Relaxed structures: amorphous In50Ga42Ge8 oxide

A learned potential made each cell by melting and quenching, and DFT then relaxed it at 0 K.

A cell of the glass, with its volume free (Ga16Ge3In20O60), relaxed in r2SCAN+rVV10:
99
Lattice="10.7572 0 0 0 10.7572 0 0 0 10.7572" pbc="T T T"
O 4.147 7.511 0.139
In 9.952 2.879 0.165
O 4.042 3.467 0.33
O 9.864 7.022 0.445
In 6.288 2.753 0.488
Ga 8.341 5.524 0.729
In 2.658 8.881 0.706
O 5.033 1.065 0.808
O 1.861 5.335 0.824
Ga 8.635 8.487 0.803
O 6.692 9.607 1.109
O 6.748 4.641 1.223
O 7.448 7.109 1.174
O 2.262 0.558 1.406
O 8.062 2.111 1.436
In 5.554 7.746 1.628
O 9.585 4.505 1.831
O 10.522 1.967 1.928
In 0.311 6.083 2.014
In 3.295 4.374 2.128
O 9.311 9.662 2.083
O 1.401 8.082 2.203
In 7.668 0.227 2.399
In 4.183 0.341 2.534
O 4.029 8.966 2.481
Ge 1.213 1.35 2.629
O 4.467 6.183 2.613
Ga 9.139 2.926 3.017
Ga 0.015 8.99 3.129
O 2.19 2.683 3.228
In 6.215 5.123 3.17
O 9.854 7.341 3.28
O 4.938 3.471 3.386
O 1.879 5.454 3.441
O 0.601 0.02 3.647
In 2.841 7.391 3.639
O 5.904 0.535 3.676
O 8.529 1.268 3.956
O 7.692 3.919 4.053
O 6.867 6.998 4.069
O 3.148 0.128 4.304
O 10.32 3.342 4.466
Ga 8.632 7.352 4.641
In 6.237 2.366 4.659
In 1.462 3.972 4.926
O 1.113 8.551 4.887
O 4.003 7.123 5.284
Ga 1.53 10.421 5.331
Ga 5.706 7.702 5.372
Ga 4.575 10.559 5.459
O 8.712 8.913 5.633
In 8.934 0.31 5.747
In 8.92 4.045 5.806
O 9.571 6.219 5.778
O 5.899 9.429 5.809
O 1.529 5.773 6.103
Ga 0.379 7.239 6.165
O 4.973 1.473 6.264
O 7.656 2.253 6.288
O 0.166 0.539 6.352
O 2.042 2.74 6.52
O 5.096 4.668 6.733
O 2.992 10.425 6.66
O 6.549 7.05 6.895
In 3.354 5.983 6.971
Ga 3.244 1.558 7.246
O 10.236 3.915 7.481
O 7.923 4.769 7.507
O 0.429 8.341 7.637
O 8.016 10.656 7.59
Ge 6.349 5.452 7.666
In 7.784 8.57 7.684
In 6.402 1.853 7.918
In 0.448 2.092 7.918
O 3.485 7.789 8.016
In 2.173 9.431 8.365
Ge 9.48 5.239 8.484
O 8.917 6.969 8.565
O 1.95 0.828 8.658
O 4.252 2.156 8.697
O 3.043 4.867 8.716
O 0.362 5.895 9.028
O 6.176 8.919 9.137
O 6.333 3.505 9.229
O 5.581 5.921 9.181
Ga 4.841 7.657 9.22
Ga 8.594 0.171 9.339
O 9.71 1.563 9.337
Ga 4.546 4.058 9.338
Ga 10.521 7.748 9.422
O 6.896 0.873 9.769
Ga 1.619 4.831 9.855
O 9.023 9.234 9.865
O 1.136 3.034 9.99
O 8.918 4.497 10.011
O 1.162 8.814 10.091
O 3.777 10.138 10.052
In 3.028 1.528 10.366
Ga 5.668 10.313 10.374

A cell of the glass, with its volume free (Ga17Ge3In19O60), relaxed in r2SCAN+rVV10:
99
Lattice="10.8467 0 0 0 10.8467 0 0 0 10.8467" pbc="T T T"
Ge 3.983 0.038 0.047
O 4.769 3.358 0.114
Ga 9.847 3.882 0.144
O 3.232 9.301 0.133
O 7.951 3.579 0.181
O 7.9 7.362 0.239
O 2.288 5.052 0.275
In 7.865 9.471 0.281
O 9.03 0.501 0.522
Ga 10.734 10.409 0.661
Ga 4.503 8.154 0.934
O 10.113 5.658 0.979
O 9.827 8.824 1.013
O 5.934 9.419 1.041
Ga 3.294 3.774 1.154
In 1.502 6.685 1.468
O 6.545 5.52 1.598
O 1.998 2.611 1.709
In 6.206 3.49 1.653
O 4.021 0.453 1.79
O 9.976 3.217 1.945
In 8.459 6.064 2.119
O 3.374 7.522 2.246
O 0.379 0.039 2.362
In 8.976 1.439 2.405
O 6.872 1.767 2.41
O 4.338 4.081 2.672
In 5.911 10.742 2.695
Ga 0.73 3.473 2.786
In 2.253 0.876 2.973
O 1.258 5.211 3.079
O 0.815 7.888 3.098
In 10.016 9.22 3.315
O 8.155 10.38 3.302
O 8.746 7.529 3.537
O 5.345 8.729 3.685
O 8.506 4.995 4.009
Ga 3.561 8.275 3.961
O 0.956 2.213 4.12
O 3.739 1.696 4.302
Ga 3.875 3.525 4.336
O 9.218 1.739 4.439
Ga 1.118 6.566 4.352
O 2.633 9.94 4.582
O 6.029 0.174 4.763
Ge 8.697 6.485 5.019
Ga 7.84 0.712 5.094
O 2.789 6.988 5.093
Ga 6.461 9.108 5.186
O 10.384 9.878 5.281
O 2.454 4.086 5.446
In 8.964 3.505 5.482
O 10.496 6.612 5.478
O 5.024 4.247 5.621
In 4.06 0.284 5.792
O 7.425 7.573 5.751
Ga 1.297 2.679 5.861
Ga 1.229 10.138 5.915
O 7.344 2.363 6.022
O 4.919 9.188 6.254
O 10.742 3.677 6.545
O 7.742 10.228 6.454
O 1.924 1.002 6.602
O 8.502 5.393 6.581
In 3.462 5.551 6.572
Ga 5.811 2.981 6.678
O 5.004 1.344 7.319
In 10.581 5.694 7.384
O 0.898 9.084 7.395
In 9.651 9.625 7.411
O 4.975 6.659 7.464
In 7.316 6.852 7.744
Ge 4.769 8.363 7.834
O 10.174 0.824 7.853
O 1.861 5.987 7.896
O 9.387 7.52 8.204
In 6.608 0.061 8.259
O 5.579 3.758 8.338
O 3.539 9.437 8.337
O 6.358 8.685 8.528
O 2.31 3.271 8.6
In 1.115 1.45 8.812
O 7.627 1.938 8.792
In 4.214 2.396 9.162
O 8.399 10.179 9.204
O 7.355 5.486 9.287
In 1.839 8.85 9.258
Ga 7.145 3.616 9.362
Ga 1.672 4.865 9.389
O 10.594 5.021 9.403
Ga 9.176 1.151 9.454
O 0.644 10.443 9.899
O 5.414 0.564 9.992
O 2.844 1.104 10.061
O 10.482 2.39 10.06
In 9.851 7.073 10.244
O 4.833 6.982 10.441
O 1.052 7.389 10.408
Ga 6.436 6.25 10.727

A cell of the glass, with its volume free (Ga16Ge3In20O60), relaxed in r2SCAN+rVV10:
99
Lattice="10.7399 0 0 0 10.7399 0 0 0 10.7399" pbc="T T T"
O 1.842 2.882 0.058
In 0.753 8.286 0.217
In 6.263 3.317 0.374
O 9.197 10.08 0.398
Ga 9.325 5.791 0.454
O 1.434 0.062 0.66
In 4.498 9.031 0.681
O 7.619 1.8 0.794
Ga 0.206 3.26 0.752
O 7.609 4.982 0.75
O 2.687 7.938 0.83
In 3.099 1.432 1.056
In 7.85 8.642 1.213
O 5.838 7.361 1.458
O 4.759 0.343 1.672
O 10.267 1.892 1.747
O 10.288 4.735 1.775
Ga 10.734 10.738 1.95
O 8.92 7.022 2.013
O 0.265 8.805 2.21
O 2.327 5.301 2.256
Ga 8.413 1.627 2.492
O 5.849 3.848 2.482
O 2.903 2.544 2.791
In 7.872 5.125 2.828
In 2.451 7.542 2.878
O 4.301 8.947 2.899
O 6.735 9.252 3.021
O 9.168 0.035 3.073
In 3.947 4.416 3.134
Ga 0.754 5.025 3.172
Ge 5.477 10.597 3.183
Ge 5.605 7.698 3.343
O 6.628 1.215 3.436
Ga 10.016 7.638 3.415
O 1.135 0.368 3.571
O 8.199 3.158 3.556
O 4.214 6.505 3.692
Ga 1.498 2.146 3.886
O 6.767 6.468 3.874
O 0.752 6.699 3.855
Ga 6.317 2.845 4.272
O 0.465 3.59 4.277
O 9.086 5.616 4.533
O 4.706 0.042 4.83
O 9.177 8.423 4.831
O 4.693 3.536 4.917
O 2.481 8.409 4.865
In 2.548 10.413 5.032
In 9.556 10.437 5.081
In 9.317 3.731 5.334
O 5.716 8.147 5.311
O 2.337 1.809 5.575
In 7.762 7.082 5.628
In 3.772 6.953 5.735
O 2.59 5.118 5.798
O 7.552 10.734 5.849
O 9.795 1.666 5.906
O 7.207 3.151 6.033
Ga 5.95 9.86 5.977
Ga 3.33 3.384 6.266
O 0.709 10.165 6.345
In 7.947 1.488 7.203
In 0.797 1.615 7.199
O 0.016 7.135 7.226
O 10.054 4.233 7.301
O 7.806 5.884 7.303
O 4.859 6.024 7.285
Ga 1.131 8.612 7.323
In 1.181 5.391 7.374
O 2.84 7.893 7.469
In 6.23 4.484 7.586
O 5.153 9.928 7.633
O 4.583 2.991 7.704
O 1.895 3.412 7.699
O 7.726 8.634 7.68
O 2.449 0.885 8.235
In 9.02 7.197 8.463
O 9.772 1.731 8.589
Ga 3.826 6.813 8.64
In 4.669 0.999 8.67
Ge 9.345 3.456 8.723
O 6.902 0.796 8.833
O 7.596 3.418 8.829
Ga 6.319 8.981 8.805
O 2.476 5.679 9.125
O 0.842 9.236 9.086
In 3.202 3.763 9.433
O 5.112 7.698 9.625
Ga 1.968 10.569 9.618
O 5.347 4.889 9.915
O 10.014 4.178 10.132
O 10.385 6.813 10.092
O 3.749 10.413 10.078
O 7.815 7.196 10.216
Ga 7.835 0.38 10.383
O 4.498 2.35 10.408
O 6.539 9.682 10.578
Ga 6.232 6.329 10.66

A cell of the glass, with its volume free (Ga17Ge3In19O60), relaxed in r2SCAN+rVV10:
99
Lattice="10.7358 0 0 0 10.7358 0 0 0 10.7358" pbc="T T T"
In 4.417 8.399 0.339
O 4.051 4.485 0.547
O 0.394 9.648 0.491
O 5.932 9.997 0.625
O 7.087 4.986 0.689
O 8.345 7.89 0.734
Ga 4.308 2.74 0.854
In 10.654 4.185 0.905
Ga 2.777 5.774 1.081
In 1.66 0.415 1.17
O 8.616 1.098 1.159
Ga 10.53 7.893 1.266
O 3.337 9.816 1.413
In 8.042 9.874 1.446
O 5.835 2.035 1.516
O 9.982 6.078 1.589
In 7.709 2.969 1.699
Ga 8.08 6.186 1.773
O 3.015 1.897 1.969
O 4.158 6.941 1.998
O 1.486 7.542 2.084
In 5.073 0.288 2.453
O 2.137 4.996 2.626
O 9.615 8.969 2.618
O 10.684 3.131 2.687
O 6.776 7.088 2.865
O 8.23 4.675 3.015
Ga 2.753 8.909 3.035
Ge 5.273 6.139 3.131
O 5.152 4.419 3.152
O 1.489 10.334 3.221
In 1.994 3.039 3.316
O 7.052 10.271 3.363
Ga 1.363 6.423 3.619
O 7.793 2.309 3.745
O 4.425 9.544 3.82
Ga 10.65 9.703 3.935
Ga 9.705 4.163 3.952
O 4.819 1.454 4.254
In 6.018 3.1 4.441
O 2.448 7.691 4.425
Ga 8.12 0.639 4.46
In 6.225 8.55 4.523
O 0.258 5.377 4.581
O 5.092 6.768 4.783
O 9.936 0.403 4.895
O 1.922 2.492 5.223
O 10.672 8.336 5.191
O 9.901 3.351 5.613
O 2.966 5.321 5.712
O 7.883 9.17 5.676
In 4.262 0.199 5.754
Ga 3.506 7.222 5.868
O 8.534 6.417 6
Ge 9.229 8.015 6.079
O 7.489 1.284 6.165
In 1.176 4.248 6.242
O 4.709 8.84 6.345
In 0.786 1.08 6.404
O 5.628 3.64 6.392
O 2.359 10.475 6.356
Ga 8.885 2.422 6.758
Ga 4.269 4.766 6.863
Ga 9.096 5.397 7.413
O 2.398 7.595 7.428
O 4.934 1.108 7.543
O 4.963 6.383 7.53
O 0.179 5.461 7.621
In 8.082 10.441 7.586
O 9.724 1.083 7.742
O 1.111 2.683 7.705
Ga 6.179 2.502 7.818
O 8.223 3.758 7.79
O 9.359 8.564 7.785
Ga 2.482 9.379 7.842
Ga 5.171 8.168 8.07
O 3.217 4.515 8.402
O 6.623 9.286 8.448
O 1 10.155 8.574
O 7.227 1.316 8.948
In 1.548 6.303 8.926
O 8.298 5.994 8.97
O 3.962 9.37 9.041
O 5.979 3.773 9.207
In 2.182 2.891 9.403
In 5.364 0.3 9.504
In 7.849 7.899 9.491
Ge 10.623 9.245 9.535
In 4.804 5.469 9.615
Ga 7.668 4.418 9.707
O 9.003 10.001 9.758
O 5.763 7.323 9.852
O 0.06 7.527 9.93
In 9.431 1.412 9.978
O 3.795 1.692 10.121
O 3.094 6.864 10.303
O 1.476 4.758 10.485
O 9.016 3.413 10.558
O 0.718 1.903 10.691

A cell of the glass, with its volume free (Ga16Ge3In20O60), relaxed in r2SCAN+rVV10:
99
Lattice="10.6861 0 0 0 10.6861 0 0 0 10.6861" pbc="T T T"
Ge 9.53 9.846 0.016
O 2.191 4.754 0.147
O 8.949 8.18 0.14
O 5.886 8.287 0.167
In 3.96 3.548 0.564
O 4.795 5.636 0.552
O 0.481 9.972 0.603
O 10.564 2.39 0.887
O 7.662 5.983 0.981
O 2.743 7.657 1.032
O 8.544 0.097 1.124
In 1.563 1.067 1.09
In 6.686 9.712 1.513
In 0.703 4.293 1.558
O 0.023 6.841 1.6
Ga 9.041 1.799 1.736
Ga 8.878 7.184 1.943
O 2.386 2.752 2.043
In 1.289 8.598 2.247
O 5.75 0.632 2.378
O 5.11 3.419 2.408
In 4.102 6.826 2.368
O 2.419 10.383 2.389
O 7.725 2.772 2.49
In 6.943 4.666 2.472
O 8.104 8.707 2.829
O 5.314 8.562 2.886
O 2.984 5.114 2.999
O 9.899 1.189 3.297
O 8.356 6.1 3.43
In 4.177 10.416 3.37
Ga 6.2 2.07 3.53
Ga 3.43 3.32 3.47
O 0.02 4.422 3.478
O 5.7 5.991 3.626
O 2.619 7.64 3.911
O 0.124 9.235 3.961
O 4.199 1.764 4.325
In 6.798 7.733 4.286
In 1.587 5.651 4.396
In 8.927 10.334 4.365
In 0.15 2.435 4.691
O 6.77 3.609 4.704
Ga 9.312 5.317 4.778
O 7.001 0.96 4.894
O 2.119 3.341 4.939
Ga 5.87 5.136 5.306
O 4.441 9.625 5.268
O 10.608 6.501 5.363
O 1.5 0.835 5.49
Ga 3.539 7.999 5.486
Ga 1.01 9.733 5.482
O 7.659 9.117 5.611
O 9.537 3.77 5.718
Ga 3.038 1.884 5.878
O 7.524 5.974 5.918
O 9.467 1.093 6.001
O 4.531 4.126 6.003
O 5.082 7.015 5.981
In 7.898 2.565 6.247
O 2.478 6.061 6.265
In 5.856 10.662 6.406
O 2.202 8.728 6.599
O 10.367 9.278 6.788
O 4.18 1.123 7.125
Ge 3.315 4.728 7.086
In 0.658 7.199 7.18
O 2.532 3.223 7.599
In 8.38 8.883 7.586
In 10.497 0.655 7.731
Ga 7.975 5.733 7.689
O 6.973 1.334 7.781
Ga 5.168 7.111 7.816
O 6.206 9.047 7.879
O 7.949 3.977 8.055
O 9.267 7.004 8.124
O 1.733 0.391 8.274
O 4.09 5.534 8.441
O 10.296 2.518 8.619
O 1.095 5.697 8.632
Ga 2.405 9.396 8.609
Ga 3.423 1.394 8.822
O 6.625 6.466 8.761
O 3.912 8.082 8.766
O 9.176 10.265 9.031
In 1.194 3.675 9.215
O 1.176 8.125 9.186
Ge 6.543 1.641 9.495
Ga 8.981 3.439 9.516
Ga 5.252 9.415 9.518
O 4.972 2.463 9.646
O 3.691 10.392 9.656
In 2.825 6.581 9.938
In 10.381 6.738 10.056
O 6.385 0.052 10.207
O 2.441 2.197 10.187
O 7.762 2.472 10.449
O 9.99 4.703 10.44
Ga 6.293 6.518 10.592

A cell of the glass, with its volume free (Ga17Ge4In19O62), relaxed in r2SCAN+rVV10:
102
Lattice="10.9098 0 0 0 10.9098 0 0 0 10.9098" pbc="T T T"
O 10.815 9.538 0.04
O 5.208 3.432 0.215
In 2.216 5.879 0.161
O 7.672 2.7 0.479
O 2.584 2.783 0.693
Ge 5.753 5.113 0.82
O 9.362 5.84 0.806
O 4.197 5.941 0.866
O 2.607 7.899 0.918
In 1.627 0.981 0.96
O 8.562 10.6 1.083
O 5.419 0.643 1.218
O 6.423 6.858 1.302
Ga 4.44 7.824 1.285
In 9.196 1.762 1.487
Ge 10.062 9.763 1.608
Ga 6.038 2.419 1.676
O 1.239 5.006 1.737
Ga 10.372 4.881 2.007
O 6.258 4.322 2.337
In 8.253 7.07 2.269
O 10.866 0.23 2.354
In 6.553 10.429 2.497
O 10.195 3.143 2.629
O 10.061 8.347 2.606
In 2.546 3.584 2.688
O 7.459 1.461 2.867
O 2.217 1.549 2.967
O 4.817 8.379 3.017
O 4.803 2.421 3.347
O 7.464 8.801 3.259
O 9.52 5.797 3.403
O 3.298 5.256 3.676
O 2.78 10.183 3.672
Ga 3.809 0.887 3.97
In 1.031 0.297 4.232
In 5.228 4.988 4.182
O 7.032 6.2 4.199
O 1.277 7.31 4.194
In 3.116 8.297 4.338
Ga 6.189 7.912 4.359
O 5.515 0.073 4.491
Ga 10.219 3.205 4.542
O 1.236 3.55 4.488
Ga 10.553 8.124 4.466
In 6.746 2.183 4.688
O 8.358 3.635 4.735
Ge 8.657 5.502 5.019
In 1.602 5.511 5.143
O 10.754 9.791 5.219
O 4.657 7.149 5.34
O 10.639 1.59 5.402
O 9.209 7.306 5.403
O 2.923 1.107 5.701
O 5.736 3.678 5.714
O 10.325 4.833 5.693
O 6.692 8.742 6.012
Ga 5.975 10.447 6.233
O 2.546 8.938 6.337
O 7.136 0.965 6.472
In 1.682 2.634 6.457
O 2.809 4.453 6.516
O 7.951 5.537 6.727
In 10.247 0.083 6.914
O 0.874 6.634 6.999
Ga 6.51 4.476 7.175
In 8.318 7.779 7.247
In 5.064 7.773 7.375
Ge 1.847 7.929 7.612
O 4.783 9.994 7.597
In 2.862 10.852 7.605
O 1.06 0.933 7.771
In 10.332 5.137 7.793
O 5.264 5.62 7.796
O 9.281 9.495 7.932
O 0.64 3.478 8.047
Ga 3.487 5.244 7.986
Ga 7.4 1.449 8.248
O 3.255 7.102 8.34
O 9.258 1.216 8.52
O 6.962 3.213 8.464
O 6.723 7.938 8.603
O 9.354 6.668 8.68
O 1.634 9.275 8.718
O 3.959 1.43 9.086
Ga 10.587 2.405 9.218
O 6.867 0.166 9.436
O 9.544 3.978 9.487
O 2.964 4.526 9.566
In 8.714 10.122 9.823
Ga 7.819 3.918 10.024
O 0.812 7.076 10.106
Ga 3.693 2.918 10.162
In 4.876 10.762 10.238
O 6.786 5.442 10.265
Ga 9.902 7.004 10.368
Ga 6.768 7.502 10.377
Ga 1.682 8.916 10.577
O 8.482 8.201 10.842
O 10.771 1.658 10.891
O 5.36 8.778 10.86
O 2.739 10.481 10.875
